Relaxed point defects in ZnAlON (P3m1)

Each is one defect in a periodic cell, named by the atoms that it adds and removes. Nearby atoms may have rearranged, and its site needn't be the most stable one. Unless it was free, the lattice is the bulk crystal's, which may come from another functional.

One O vacancy (Al16N16O15Zn16, charge +2), relaxed in r2SCAN:
63
Lattice="7.8386 -2.7154 5.1501 7.8386 -2.7154 -5.1501 1.5677 8.1461 5.1501" pbc="T T T"
Al 7.843 -0.903 -3.111
O 12.517 -3.627 -0.851
O 4.732 -0.909 -0.861
O 10.949 -0.904 -0.862
O 6.288 1.778 -0.862
O 9.395 1.787 -0.861
Zn 10.966 -2.716 0.001
Zn 3.114 -0.009 -0.006
Zn 7.835 2.707 0.002
Zn 6.016 0.139 0.104
Zn 9.67 0.15 0.109
N 14.108 -2.712 1.942
N 1.575 2.722 1.937
N 9.408 5.428 1.942
N 7.84 -2.716 1.988
N 10.983 -2.717 1.964
N 3.138 0.001 1.955
N 6.273 -0.001 1.989
N 9.412 0.005 1.995
N 12.543 -0.003 1.957
N 4.703 2.714 1.955
N 7.839 2.723 1.965
N 10.972 2.719 1.956
N 6.272 5.43 1.959
Al 12.542 -3.633 2.476
Al 4.684 -0.923 2.498
Al 7.842 -0.905 2.498
Al 10.998 -0.921 2.502
Al 14.114 -0.898 2.475
Al 3.142 1.805 2.473
Al 6.273 1.834 2.493
Al 9.405 1.841 2.502
Al 12.541 1.811 2.476
Al 4.704 4.527 2.481
Al 7.829 4.532 2.476
Al 10.983 4.527 2.474
O 7.84 -0.905 4.328
O 11.001 -0.917 4.305
O 6.268 1.819 4.295
O 9.409 1.839 4.305
O 12.542 1.811 4.285
O 15.659 1.791 4.299
O 4.699 4.524 4.292
O 7.848 4.551 4.29
O 10.955 4.556 4.287
O 3.142 7.234 4.295
Zn 6.214 0.015 5.088
Zn 9.459 0.03 5.079
Zn 12.546 0.033 5.141
Zn 4.728 2.725 5.143
Zn 7.82 2.7 5.145
Zn 11.005 2.703 5.141
Zn 14.098 2.708 5.147
Zn 3.155 5.447 5.143
Zn 6.256 5.423 5.147
Zn 9.398 5.139 5.253
N 7.84 2.716 7.106
N 10.973 2.717 7.104
N 6.271 5.43 7.107
Al 9.406 1.821 7.625
Al 7.815 4.517 7.648
Al 10.998 4.517 7.642
Zn 9.392 5.373 10.239

One N vacancy (Al16N15O16Zn16, charge +1), loosely relaxed in r2SCAN:
63
Lattice="7.8386 -2.7154 5.1501 7.8386 -2.7154 -5.1501 1.5677 8.1461 5.1501" pbc="T T T"
Al 7.836 -0.772 -2.68
O 12.521 -3.61 -0.864
O 4.708 -0.914 -0.861
O 7.835 -0.938 -0.909
O 10.964 -0.911 -0.862
O 6.272 1.8 -0.86
O 9.405 1.788 -0.864
Zn 10.958 -2.714 -0.003
Zn 3.135 0.004 -0.04
Zn 6.27 -0.009 -0.008
Zn 9.399 -0.014 -0.004
Zn 7.844 2.707 -0.036
Zn 9.404 5.43 0.207
N 14.09 -2.707 1.937
N 3.149 0.009 1.935
N 1.582 2.722 1.935
N 7.843 2.701 1.938
N 10.973 2.696 1.937
N 6.26 5.441 1.938
N 10.962 -2.719 1.965
N 6.283 -0.006 1.962
N 9.396 -0.008 1.964
N 12.533 -0.006 1.95
N 4.708 2.718 1.958
Al 12.529 -3.616 2.482
Al 4.719 -0.909 2.479
Al 7.84 -0.925 2.513
Al 10.968 -0.908 2.481
Al 14.103 -0.887 2.481
Al 3.143 1.815 2.481
Al 6.264 1.798 2.48
Al 9.406 1.797 2.482
Al 12.553 1.794 2.481
Al 4.688 4.526 2.48
Al 7.727 4.461 2.473
Al 11.087 4.459 2.471
O 7.863 4.54 4.244
O 10.943 4.54 4.242
O 7.832 -0.953 4.336
O 10.981 -0.901 4.289
O 6.278 1.82 4.288
O 9.401 1.819 4.289
O 12.533 1.817 4.29
O 15.715 1.832 4.338
O 4.715 4.528 4.288
O 3.09 7.26 4.336
Zn 6.258 0.004 5.112
Zn 9.41 -0.002 5.11
Zn 12.543 0.001 5.139
Zn 4.696 2.711 5.134
Zn 7.838 2.721 5.146
Zn 10.965 2.72 5.143
Zn 14.104 2.724 5.114
Zn 3.132 5.418 5.113
Zn 6.276 5.427 5.146
Zn 9.402 5.428 5.154
N 7.838 2.724 7.115
N 10.973 2.729 7.112
N 6.277 5.427 7.115
N 9.402 5.428 7.105
Al 9.409 1.825 7.629
Al 7.849 4.533 7.665
Al 10.958 4.538 7.664

One N vacancy (Al16N15O16Zn16, charge -1), loosely relaxed in r2SCAN:
63
Lattice="7.8386 -2.7154 5.1501 7.8386 -2.7154 -5.1501 1.5677 8.1461 5.1501" pbc="T T T"
Al 7.834 -0.951 -2.619
O 12.537 -3.611 -0.859
O 4.687 -0.889 -0.851
O 10.989 -0.896 -0.857
O 6.277 1.823 -0.852
O 9.415 1.805 -0.861
O 7.837 -0.841 -0.818
Zn 10.979 -2.709 -0.006
Zn 3.083 -0.001 -0.019
Zn 6.251 0.017 -0.002
Zn 9.423 0.01 0.002
Zn 7.863 2.75 -0.014
Zn 9.405 5.406 0.06
N 10.984 -2.71 1.958
N 14.119 -2.734 1.966
N 3.11 0.002 1.96
N 6.256 0.013 1.961
N 9.415 0.005 1.966
N 12.547 0.003 1.966
N 1.552 2.689 1.962
N 4.702 2.715 1.968
N 7.847 2.732 1.969
N 10.962 2.732 1.966
N 6.287 5.431 1.964
Al 7.834 -0.913 2.444
Al 12.542 -3.622 2.494
Al 4.69 -0.9 2.488
Al 10.978 -0.904 2.493
Al 14.118 -0.911 2.494
Al 3.128 1.807 2.489
Al 6.273 1.816 2.494
Al 9.405 1.811 2.497
Al 12.539 1.82 2.493
Al 4.708 4.526 2.49
Al 7.879 4.553 2.507
Al 10.926 4.552 2.502
O 7.833 -0.894 4.237
O 15.641 1.793 4.231
O 3.163 7.224 4.222
O 10.991 -0.895 4.299
O 6.263 1.792 4.299
O 9.407 1.785 4.301
O 12.552 1.811 4.297
O 4.685 4.527 4.296
O 7.777 4.489 4.314
O 11.013 4.496 4.309
Zn 6.296 -0.04 5.137
Zn 9.377 -0.05 5.133
Zn 12.55 0.006 5.147
Zn 4.713 2.721 5.146
Zn 7.836 2.69 5.143
Zn 10.973 2.695 5.14
Zn 14.146 2.718 5.134
Zn 6.248 5.444 5.141
Zn 9.393 5.428 5.051
Zn 3.115 5.474 5.136
N 9.402 5.427 7.041
N 7.841 2.7 7.107
N 10.975 2.694 7.103
N 6.257 5.442 7.106
Al 9.403 1.795 7.636
Al 7.837 4.526 7.591
Al 10.969 4.523 7.584

One N vacancy (Al16N15O16Zn16, charge +2, atomic moments summing to 0.4 μB), relaxed in r2SCAN:
63
Lattice="7.8386 -2.7154 5.1501 7.8386 -2.7154 -5.1501 1.5677 8.1461 5.1501" pbc="T T T"
Al 7.841 -0.638 -2.603
O 12.528 -3.615 -0.859
O 4.714 -0.918 -0.859
O 7.843 -0.933 -0.875
O 10.968 -0.908 -0.861
O 6.263 1.793 -0.862
O 9.404 1.797 -0.86
Zn 10.981 -2.695 0.008
Zn 3.16 0.01 -0.032
Zn 6.255 -0.005 -0.002
Zn 9.428 -0.004 0.008
Zn 7.828 2.685 -0.032
N 14.09 -2.706 1.941
N 3.159 0.011 1.941
N 12.527 -0.008 1.947
N 1.589 2.731 1.941
N 7.837 2.693 1.939
N 10.972 2.694 1.941
N 6.25 5.441 1.939
N 10.973 -2.717 1.965
N 6.283 -0.01 1.956
N 9.405 0.001 1.965
N 4.705 2.717 1.957
Al 12.531 -3.617 2.489
Al 4.737 -0.914 2.485
Al 7.847 -0.901 2.487
Al 10.968 -0.909 2.486
Al 14.087 -0.876 2.482
Al 3.146 1.817 2.489
Al 6.25 1.783 2.48
Al 9.404 1.799 2.489
Al 12.556 1.777 2.482
Al 7.606 4.391 2.546
Al 11.207 4.394 2.547
Al 4.669 4.521 2.48
O 7.836 -0.897 4.318
O 10.974 -0.905 4.295
O 6.276 1.822 4.285
O 9.4 1.826 4.291
O 12.522 1.813 4.288
O 15.662 1.802 4.314
O 4.716 4.524 4.285
O 7.861 4.538 4.275
O 10.951 4.543 4.275
O 3.141 7.235 4.318
Zn 6.249 0.018 5.121
Zn 9.427 0.017 5.118
Zn 12.539 -0.002 5.14
Zn 4.7 2.713 5.133
Zn 10.962 2.704 5.148
Zn 14.078 2.722 5.118
Zn 3.141 5.403 5.12
Zn 7.835 2.699 5.152
Zn 6.255 5.436 5.152
Zn 9.404 5.429 5.177
N 7.833 2.712 7.114
N 10.972 2.731 7.106
N 6.266 5.427 7.114
N 9.401 5.429 7.138
Al 9.416 1.845 7.634
Al 7.828 4.519 7.635
Al 10.981 4.532 7.637
Zn 9.399 5.427 10.13

One Zn vacancy (Al16N16O16Zn15, charge -1, atomic moments summing to 0.7 μB), loosely relaxed in r2SCAN:
63
Lattice="7.8386 -2.7154 5.1501 7.8386 -2.7154 -5.1501 1.5677 8.1461 5.1501" pbc="T T T"
Al 7.839 -0.845 -2.661
O 12.525 -3.613 -0.867
O 4.717 -0.904 -0.859
O 7.841 -0.907 -0.859
O 10.97 -0.912 -0.865
O 6.282 1.793 -0.859
O 9.409 1.786 -0.867
Zn 10.978 -2.719 -0.003
Zn 3.077 0.001 -0.027
Zn 6.264 0 -0.007
Zn 9.41 -0.002 -0.003
Zn 7.875 2.765 -0.021
N 6.271 -0.007 1.95
N 10.976 -2.711 1.954
N 14.104 -2.714 1.954
N 3.143 0.002 1.951
N 9.415 -0.006 1.954
N 12.547 0 1.961
N 1.576 2.716 1.951
N 4.708 2.714 1.953
N 7.839 2.702 1.958
N 10.976 2.705 1.952
N 6.263 5.433 1.958
N 9.406 5.427 2.17
Al 12.535 -3.617 2.488
Al 4.712 -0.911 2.475
Al 7.84 -0.918 2.521
Al 10.978 -0.907 2.486
Al 14.115 -0.901 2.485
Al 3.14 1.809 2.477
Al 6.27 1.793 2.483
Al 9.41 1.798 2.487
Al 12.552 1.808 2.484
Al 4.691 4.527 2.483
Al 7.782 4.49 2.493
Al 11.03 4.49 2.489
O 11.001 -0.892 4.292
O 7.84 -0.796 4.272
O 15.58 1.749 4.267
O 6.253 1.813 4.29
O 9.419 1.817 4.29
O 12.536 1.824 4.291
O 4.7 4.503 4.289
O 7.826 4.515 4.294
O 10.976 4.525 4.29
O 3.234 7.184 4.272
Zn 6.301 -0.056 5.129
Zn 9.379 -0.056 5.122
Zn 12.57 0.012 5.129
Zn 4.698 2.708 5.143
Zn 7.836 2.685 5.132
Zn 10.976 2.705 5.143
Zn 14.175 2.714 5.128
Zn 6.246 5.436 5.133
Zn 9.397 5.422 5.15
Zn 3.107 5.481 5.126
N 7.842 2.707 7.093
N 10.972 2.714 7.099
N 6.27 5.431 7.094
N 9.407 5.428 7.102
Al 9.41 1.816 7.625
Al 7.847 4.525 7.666
Al 10.966 4.528 7.672

One Al vacancy (Al15N16O16Zn16, charge -3), loosely relaxed in r2SCAN:
63
Lattice="7.8386 -2.7154 5.1501 7.8386 -2.7154 -5.1501 1.5677 8.1461 5.1501" pbc="T T T"
Zn 7.831 -2.642 -5.096
O 12.539 -3.643 -0.869
O 4.654 -0.918 -0.852
O 11.018 -0.917 -0.853
O 6.26 1.851 -0.854
O 9.419 1.855 -0.854
O 7.838 -0.905 -0.603
Zn 7.836 -2.709 -0.071
Zn 6.276 -0.003 -0.072
Zn 9.399 -0.004 -0.067
Zn 10.989 -2.722 -0.003
Zn 3.115 0.017 0.004
Zn 12.568 -0.026 0.013
Zn 4.68 2.708 0.012
Zn 7.841 2.733 -0.004
Zn 10.963 2.753 0.014
Zn 14.164 -2.756 0.052
N 13.891 -2.599 1.891
N 6.251 -0.007 1.949
N 9.429 0.013 1.95
N 1.79 2.845 1.878
N 9.397 5.184 1.892
N 10.922 -2.704 1.96
N 3.147 -0.006 1.968
N 12.539 0.045 1.973
N 4.75 2.709 1.974
N 7.822 2.665 1.958
N 11.011 2.693 1.973
N 6.251 5.421 1.98
Al 7.842 -0.903 2.41
Al 12.536 -3.601 2.473
Al 4.706 -0.904 2.483
Al 10.986 -0.897 2.471
Al 14.104 -0.927 2.475
Al 3.129 1.827 2.473
Al 6.278 1.783 2.488
Al 9.419 1.817 2.469
Al 12.553 1.817 2.504
Al 4.688 4.518 2.493
Al 7.851 4.512 2.472
Al 10.952 4.533 2.477
O 7.845 -0.9 4.23
O 10.988 -0.913 4.274
O 6.285 1.804 4.288
O 9.407 1.829 4.273
O 12.55 1.816 4.316
O 15.656 1.821 4.281
O 4.685 4.517 4.307
O 7.801 4.49 4.297
O 11.002 4.498 4.298
O 3.136 7.259 4.29
Zn 6.266 5.429 5.134
Zn 9.36 -0.024 5.185
Zn 7.842 2.69 5.152
Zn 10.956 2.7 5.161
Zn 14.126 2.725 5.17
N 7.838 2.728 7.117
N 10.992 2.761 7.124
N 6.273 5.433 7.106
N 9.39 5.418 7.099
Al 9.417 1.799 7.623
Al 7.84 4.528 7.633
Al 10.952 4.548 7.639

One Al vacancy (Al15N16O16Zn16, charge -2, atomic moments summing to 0.7 μB), loosely relaxed in r2SCAN:
63
Lattice="7.8386 -2.7154 5.1501 7.8386 -2.7154 -5.1501 1.5677 8.1461 5.1501" pbc="T T T"
O 12.539 -3.638 -0.858
O 11.01 -0.915 -0.855
O 9.416 1.85 -0.856
O 4.668 -0.914 -0.844
O 6.262 1.838 -0.847
O 7.833 -0.907 -0.657
Zn 9.385 -0.01 -0.068
Zn 7.836 -2.691 -0.049
Zn 10.979 -2.717 -0.006
Zn 3.122 0.019 0.005
Zn 6.291 -0.012 -0.046
Zn 4.681 2.707 0.01
Zn 7.841 2.723 -0.005
N 13.881 -2.599 1.878
N 9.425 0.012 1.947
N 1.774 2.838 1.871
N 9.389 5.172 1.875
N 10.944 -2.703 1.959
N 3.147 0 1.971
N 6.258 -0.003 1.964
N 12.546 0.026 1.963
N 4.745 2.708 1.974
N 7.83 2.678 1.959
N 11.001 2.705 1.963
N 6.251 5.418 1.975
Al 7.845 -0.901 2.425
Al 12.514 -3.63 2.495
Al 4.708 -0.902 2.489
Al 10.981 -0.893 2.472
Al 14.123 -0.9 2.496
Al 3.13 1.827 2.477
Al 6.279 1.789 2.492
Al 9.419 1.812 2.47
Al 12.552 1.816 2.498
Al 4.683 4.515 2.49
Al 7.82 4.503 2.492
Al 10.978 4.535 2.492
O 7.843 -0.901 4.25
O 10.987 -0.912 4.273
O 6.286 1.802 4.297
O 9.406 1.827 4.272
O 12.542 1.811 4.307
O 15.659 1.819 4.29
O 4.694 4.522 4.302
O 7.811 4.499 4.304
O 10.992 4.505 4.3
O 3.138 7.261 4.295
Zn 4.72 2.7 5.148
Zn 6.269 5.43 5.144
Zn 3.13 5.456 5.148
Zn 7.831 -2.66 5.166
Zn 6.314 -0.034 5.166
Zn 9.376 -0.016 5.166
Zn 7.848 2.695 5.153
Zn 10.955 2.701 5.159
Zn 14.111 2.717 5.16
N 7.846 2.73 7.119
N 10.99 2.76 7.122
N 6.274 5.434 7.113
N 9.398 5.423 7.112
Al 9.42 1.803 7.627
Al 7.844 4.532 7.638
Al 10.961 4.547 7.641

One interstitial O atom (Al16N16O17Zn16, charge -2), loosely relaxed in r2SCAN:
65
Lattice="7.8386 -2.7154 5.1501 7.8386 -2.7154 -5.1501 1.5677 8.1461 5.1501" pbc="T T T"
Al 7.952 -0.982 -2.551
O 9.392 -1.822 -1.671
O 12.527 -3.62 -0.852
O 4.647 -0.894 -0.905
O 9.401 1.795 -0.852
O 6.24 1.859 -0.85
O 11.238 -0.752 -0.741
O 7.57 -0.74 -0.745
Zn 7.945 -2.657 -0.115
Zn 10.885 -2.667 -0.096
Zn 9.406 -0.103 -0.094
Zn 3.087 -0.007 -0.04
Zn 4.658 2.685 0.046
Zn 7.832 2.7 -0.014
Zn 6.089 0.095 0.06
N 7.848 -2.713 1.899
N 10.979 -2.706 1.907
N 3.211 -0.049 1.875
N 9.417 -0.004 1.908
N 1.564 2.802 1.876
N 9.317 5.376 1.863
N 14.146 -2.734 1.966
N 6.264 0.008 2.005
N 12.576 0.017 1.999
N 4.661 2.688 2.005
N 7.814 2.691 1.951
N 10.978 2.752 1.965
N 6.239 5.418 1.951
Al 12.553 -3.617 2.442
Al 7.847 -0.902 2.431
Al 10.989 -0.898 2.436
Al 9.417 1.815 2.443
Al 7.812 4.508 2.449
Al 4.711 -0.915 2.485
Al 14.128 -0.924 2.496
Al 6.245 1.807 2.515
Al 12.537 1.832 2.497
Al 4.689 4.501 2.515
Al 3.004 1.733 2.613
Al 10.967 4.658 2.6
O 7.825 -0.931 4.24
O 9.388 1.752 4.245
O 3.109 7.239 4.239
O 10.966 -0.911 4.25
O 6.354 1.814 4.317
O 12.57 1.755 4.3
O 15.652 1.794 4.257
O 7.862 4.537 4.27
O 4.751 4.593 4.316
O 10.984 4.205 4.403
Zn 9.377 -0.043 5.111
Zn 7.916 2.734 5.136
Zn 14.093 2.714 5.136
Zn 6.327 5.486 5.136
Zn 6.285 -0.014 5.154
Zn 10.967 2.504 5.21
Zn 4.878 2.814 5.211
Zn 3.133 5.446 5.153
N 7.844 2.728 7.105
N 6.287 5.425 7.106
N 10.979 2.702 7.154
Al 9.404 1.819 7.635
Al 7.852 4.531 7.605
Al 10.984 4.528 7.58
Zn 9.381 5.413 10.249

One interstitial O atom (Al16N16O17Zn16, charge -1, atomic moments summing to 0.8 μB), loosely relaxed in r2SCAN:
65
Lattice="7.8386 -2.7154 5.1501 7.8386 -2.7154 -5.1501 1.5677 8.1461 5.1501" pbc="T T T"
Al 7.985 -1.002 -2.631
O 9.607 -1.935 -1.896
O 4.678 -0.873 -0.879
O 9.382 1.83 -0.85
O 12.497 -3.585 -0.842
O 7.779 -0.878 -0.797
O 6.267 1.804 -0.838
O 11.177 -0.675 -0.742
Zn 10.851 -2.638 -0.11
Zn 3.088 0.013 -0.075
Zn 14.112 -2.723 0.023
Zn 6.236 0.007 0.005
Zn 9.441 -0.007 -0.034
Zn 4.688 2.68 0.022
Zn 7.82 2.725 -0.003
N 10.975 -2.701 1.903
N 3.202 -0.043 1.862
N 9.407 -0.002 1.942
N 1.571 2.832 1.873
N 9.304 5.352 1.865
N 14.164 -2.748 1.985
N 6.265 -0.004 1.97
N 12.578 0.005 2.009
N 4.689 2.712 1.987
N 7.809 2.694 1.958
N 10.97 2.715 1.963
N 6.233 5.433 1.955
Al 10.987 -0.898 2.447
Al 12.554 -3.611 2.452
Al 4.727 -0.916 2.514
Al 7.842 -0.906 2.458
Al 14.133 -0.932 2.504
Al 6.252 1.8 2.503
Al 9.396 1.81 2.465
Al 12.535 1.815 2.507
Al 4.69 4.525 2.518
Al 7.788 4.509 2.458
Al 3.074 1.858 2.578
Al 10.902 4.54 2.57
O 7.811 -0.925 4.263
O 10.968 -0.9 4.261
O 6.32 1.798 4.307
O 9.372 1.768 4.261
O 12.557 1.766 4.31
O 15.624 1.809 4.273
O 7.82 4.534 4.277
O 4.742 4.596 4.32
O 3.115 7.243 4.256
O 10.891 4.231 4.409
Zn 9.374 -0.023 5.103
Zn 7.878 2.726 5.138
Zn 14.075 2.739 5.144
Zn 3.129 5.443 5.146
Zn 9.438 5.397 5.113
Zn 6.301 5.486 5.148
Zn 10.955 2.517 5.22
Zn 4.869 2.814 5.217
N 7.826 2.741 7.106
N 6.265 5.441 7.116
N 9.399 5.43 7.094
N 10.974 2.712 7.161
Al 9.389 1.847 7.636
Al 7.828 4.534 7.624
Al 10.981 4.532 7.595
Zn 9.369 5.409 10.246

One interstitial N atom (Al16N17O16Zn16, charge +1, atomic moments summing to 1.5 μB), loosely relaxed in r2SCAN:
65
Lattice="7.8386 -2.7154 5.1501 7.8386 -2.7154 -5.1501 1.5677 8.1461 5.1501" pbc="T T T"
Al 7.812 -0.897 -2.665
O 4.727 -0.894 -0.893
O 7.82 -0.901 -0.865
O 9.366 1.81 -0.88
O 12.583 -3.62 -0.784
O 10.973 -0.829 -0.781
O 6.251 1.821 -0.844
Zn 3.045 -0.027 -0.496
Zn 10.967 -2.691 -0.036
Zn 6.262 0.016 -0.005
Zn 9.346 0.03 -0.006
Zn 7.822 2.728 -0.012
Zn 10.921 2.706 -0.022
N 2.606 -0.216 1.407
N 9.399 -0.011 1.943
N 10.909 2.65 1.948
N 9.273 5.447 1.949
N 6.232 5.467 1.948
N 10.948 -2.704 1.965
N 14.111 -2.681 1.955
N 6.342 0.02 1.964
N 12.551 0.029 1.958
N 1.564 2.712 1.973
N 7.825 2.73 1.956
N 4.735 2.797 1.963
N 3.523 0.231 2.196
Al 12.555 -3.599 2.437
Al 10.979 -0.863 2.434
Al 7.876 -0.92 2.476
Al 14.097 -0.886 2.496
Al 6.272 1.832 2.482
Al 9.35 1.765 2.485
Al 12.518 1.828 2.487
Al 10.677 4.391 2.475
Al 7.742 4.531 2.488
Al 4.685 4.598 2.476
Al 4.929 -0.967 2.601
Al 3.179 2.06 2.604
O 10.964 4.55 4.229
O 2.982 7.178 4.189
O 7.852 -0.917 4.288
O 10.976 -0.849 4.252
O 6.25 1.822 4.284
O 9.368 1.8 4.291
O 12.519 1.83 4.287
O 15.631 1.811 4.272
O 7.79 4.527 4.294
O 4.678 4.578 4.288
Zn 12.533 0.02 5.144
Zn 7.818 2.721 5.137
Zn 10.944 2.71 5.101
Zn 14.083 2.692 5.15
Zn 17.183 2.711 5.127
Zn 9.362 5.443 5.108
Zn 6.247 5.468 5.149
Zn 6.321 0.038 5.155
Zn 9.407 -0.007 5.151
Zn 4.745 2.776 5.159
N 7.815 2.721 7.096
N 10.938 2.71 7.057
N 9.362 5.436 7.063
N 6.251 5.46 7.118
Al 10.909 4.51 7.546
Al 9.37 1.83 7.616
Al 7.817 4.513 7.617

One interstitial N atom (Al16N17O16Zn16, charge +3), loosely relaxed in r2SCAN:
65
Lattice="7.8386 -2.7154 5.1501 7.8386 -2.7154 -5.1501 1.5677 8.1461 5.1501" pbc="T T T"
N 8.242 -2.467 -3.04
Al 7.88 -0.457 -2.451
O 12.56 -3.627 -0.821
O 4.714 -0.911 -0.819
O 7.864 -0.891 -0.764
O 10.985 -0.9 -0.826
O 6.269 1.791 -0.837
O 9.412 1.83 -0.821
Zn 14.114 -2.696 0.03
Zn 3.161 0.014 0.019
Zn 6.23 0.013 0.034
Zn 4.713 2.717 0.014
Zn 7.818 2.681 0.013
Zn 10.997 2.704 0.03
Zn 7.844 -2.713 0.068
Zn 11.04 -2.663 0.061
Zn 9.487 0.032 0.061
N 9.011 5.177 1.456
N 11.007 -2.698 2.001
N 14.117 -2.702 2
N 3.212 0.019 1.994
N 6.296 -0.01 1.975
N 9.436 0.015 2.001
N 12.535 -0.008 1.972
N 4.726 2.728 1.983
N 7.832 2.661 1.985
N 10.99 2.712 2
N 1.626 2.777 1.995
N 6.229 5.449 1.983
Al 12.55 -3.605 2.537
Al 4.788 -0.925 2.523
Al 7.87 -0.852 2.482
Al 10.985 -0.899 2.535
Al 14.077 -0.87 2.51
Al 3.176 1.834 2.532
Al 6.238 1.757 2.514
Al 9.425 1.805 2.537
Al 12.556 1.76 2.509
Al 4.645 4.523 2.513
Al 7.45 4.297 2.648
Al 11.382 4.334 2.699
O 10.977 -0.904 4.345
O 7.85 -0.848 4.316
O 15.561 1.742 4.265
O 6.276 1.815 4.314
O 9.408 1.82 4.331
O 12.526 1.816 4.313
O 4.714 4.525 4.313
O 7.866 4.539 4.325
O 3.195 7.217 4.316
O 10.996 4.541 4.385
Zn 9.431 0.012 5.171
Zn 4.717 2.721 5.163
Zn 7.845 2.67 5.179
Zn 10.967 2.669 5.184
Zn 14.072 2.713 5.161
Zn 6.237 5.456 5.179
N 7.831 2.694 7.125
N 10.982 2.741 7.124
N 6.247 5.433 7.125
N 9.408 5.428 7.22
Al 7.779 4.49 7.6
Al 11.041 4.525 7.633
Al 9.434 1.894 7.673
Zn 9.357 5.398 9.609

One interstitial N atom (Al16N17O16Zn16, charge -1), loosely relaxed in r2SCAN:
65
Lattice="7.8386 -2.7154 5.1501 7.8386 -2.7154 -5.1501 1.5677 8.1461 5.1501" pbc="T T T"
N 8.357 -2.411 -3.744
Al 7.883 -0.932 -2.651
O 4.685 -0.906 -0.852
O 12.612 -3.658 -0.832
O 11.001 -0.891 -0.845
O 7.885 -0.765 -0.806
O 6.25 1.816 -0.844
O 9.411 1.887 -0.832
Zn 11.057 -2.698 -0.014
Zn 3.086 -0.001 0.043
Zn 6.254 -0.006 -0.023
Zn 9.462 0.06 -0.014
Zn 4.683 2.703 0.003
Zn 7.815 2.717 0.008
N 11.015 -2.693 1.943
N 6.271 -0.019 1.933
N 9.44 0.021 1.942
N 14.127 -2.737 1.979
N 3.217 0.007 2.013
N 12.556 0.006 1.974
N 4.708 2.716 1.968
N 7.795 2.67 1.974
N 10.968 2.742 1.975
N 1.614 2.782 2.012
N 6.213 5.407 1.974
Al 7.86 -0.893 2.387
Al 12.552 -3.637 2.493
Al 4.736 -0.922 2.512
Al 10.985 -0.896 2.492
Al 14.112 -0.923 2.502
Al 3.145 1.816 2.498
Al 6.239 1.76 2.489
Al 9.405 1.824 2.492
Al 12.528 1.819 2.501
Al 4.644 4.521 2.487
Al 10.975 4.576 2.5
Al 7.639 4.406 2.652
N 9.182 5.294 2.688
O 7.867 -0.839 4.177
O 15.613 1.771 4.215
O 3.209 7.231 4.175
O 10.963 -0.912 4.304
O 6.235 1.753 4.297
O 9.4 1.793 4.298
O 12.538 1.787 4.304
O 4.638 4.519 4.295
O 11.121 4.495 4.343
O 7.636 4.404 4.457
Zn 9.395 5.422 4.941
Zn 10.964 2.702 5.127
Zn 6.337 -0.058 5.167
Zn 9.383 -0.044 5.193
Zn 7.815 2.596 5.179
Zn 4.719 2.722 5.157
Zn 14.102 2.69 5.158
Zn 3.122 5.514 5.164
Zn 6.161 5.463 5.178
N 9.409 5.429 7.014
N 7.83 2.693 7.126
N 10.959 2.725 7.082
N 6.249 5.431 7.124
Al 7.827 4.517 7.548
Al 11.002 4.537 7.535
Al 9.412 1.844 7.661
Zn 9.361 5.402 9.967

One interstitial N atom (Al16N17O16Zn16, charge -3), loosely relaxed in r2SCAN:
65
Lattice="7.8386 -2.7154 5.1501 7.8386 -2.7154 -5.1501 1.5677 8.1461 5.1501" pbc="T T T"
Al 7.959 -0.987 -2.485
N 9.404 -1.815 -1.413
O 4.589 -0.873 -0.923
O 6.232 1.892 -0.858
O 12.505 -3.61 -0.849
O 7.406 -0.668 -0.777
O 11.401 -0.653 -0.778
O 9.399 1.773 -0.85
Zn 8.014 -2.616 -0.137
Zn 10.798 -2.62 -0.133
Zn 9.403 -0.201 -0.133
Zn 3.043 -0.011 -0.028
Zn 4.64 2.675 0.036
Zn 7.84 2.686 -0.024
Zn 5.993 0.145 0.084
N 7.843 -2.715 1.883
N 10.967 -2.712 1.88
N 14.134 -2.725 1.942
N 3.19 -0.038 1.883
N 9.408 -0.012 1.881
N 7.827 2.7 1.942
N 10.981 2.736 1.942
N 1.565 2.778 1.883
N 6.255 5.425 1.942
N 9.341 5.391 1.874
N 6.247 0.021 2.019
N 12.583 0.021 2.002
N 4.679 2.699 1.982
Al 12.547 -3.604 2.427
Al 7.837 -0.904 2.413
Al 10.984 -0.902 2.408
Al 9.425 1.803 2.427
Al 7.831 4.518 2.45
Al 4.693 -0.904 2.496
Al 14.131 -0.928 2.495
Al 6.253 1.824 2.519
Al 12.535 1.835 2.495
Al 4.709 4.5 2.519
Al 3.001 1.73 2.677
Al 10.964 4.666 2.665
O 7.806 -0.945 4.226
O 10.95 -0.921 4.229
O 9.379 1.69 4.227
O 3.088 7.228 4.226
O 12.594 1.732 4.293
O 6.418 1.83 4.311
O 15.653 1.796 4.255
O 7.879 4.547 4.267
O 4.797 4.641 4.311
O 10.96 4.027 4.372
Zn 9.353 -0.079 5.122
Zn 6.263 0.005 5.139
Zn 14.085 2.728 5.126
Zn 7.977 2.753 5.129
Zn 3.14 5.417 5.139
Zn 6.375 5.528 5.13
Zn 10.962 2.398 5.235
Zn 4.979 2.872 5.229
N 7.852 2.727 7.102
N 6.29 5.434 7.103
N 10.982 2.68 7.169
Al 9.403 1.798 7.646
Al 7.856 4.534 7.603
Al 10.977 4.519 7.563
Zn 9.378 5.41 10.263
